Relaxed structures from a DFT study of a free-standing (010) film of 8 cation layers cut from polar orthorhombic (Pca21) HfO2; polar axis c, with 2 × (O replaced by 2 F) on each face per 26 Å² cell

They can include metastable forms, forms that only their symmetry keeps from distorting, and reference structures, such as a clean host or a free molecule. Many lattices were held, and may come from another functional. Learned potentials proposed many of the starting structures, and made any amorphous part.

A film (8 F, 16 Hf and 28 O atoms), relaxed in r2SCAN+rVV10:
52
Lattice="5.0381 0 0 0 5.2247 0 0 0 34" pbc="T T F"
F 2.031 3.536 7.002
F 4.55 4.295 7.003
F 2.512 1.007 7.194
F 5.031 1.599 7.196
Hf 3.546 2.694 8.111
Hf 1.027 5.137 8.112
O 5.02 3.601 9.29
O 2.501 4.229 9.29
O 0.315 0.968 9.648
O 2.833 1.637 9.647
Hf 1.321 2.706 10.652
Hf 3.841 5.123 10.652
O 3.027 3.4 11.671
O 0.508 4.43 11.672
O 2.979 0.766 12.264
O 0.46 1.839 12.265
Hf 1.242 0.141 13.305
Hf 3.762 2.464 13.305
O 5.034 3.811 14.302
O 2.515 4.02 14.302
O 5.034 1.205 14.665
O 2.515 1.4 14.665
Hf 1.255 2.77 15.658
Hf 3.774 5.06 15.658
O 3.064 3.308 16.649
O 0.545 4.523 16.649
O 3.064 0.696 17.349
O 0.545 1.91 17.349
Hf 1.256 0.158 18.34
Hf 3.775 2.448 18.34
O 5.035 3.818 19.334
O 2.516 4.013 19.334
O 5.035 1.198 19.696
O 2.516 1.408 19.696
Hf 1.244 2.754 20.694
Hf 3.763 5.077 20.694
O 2.98 3.379 21.735
O 0.461 4.452 21.735
O 3.029 0.789 22.327
O 0.51 1.817 22.327
Hf 1.324 0.094 23.346
Hf 3.844 2.513 23.346
O 0.32 3.581 24.35
O 2.838 4.251 24.351
O 5.024 0.99 24.709
O 2.505 1.618 24.709
Hf 3.549 0.084 25.888
Hf 1.031 2.525 25.887
F 2.515 3.622 26.804
F 5.035 4.212 26.802
F 2.036 0.926 26.998
F 4.555 1.684 26.997
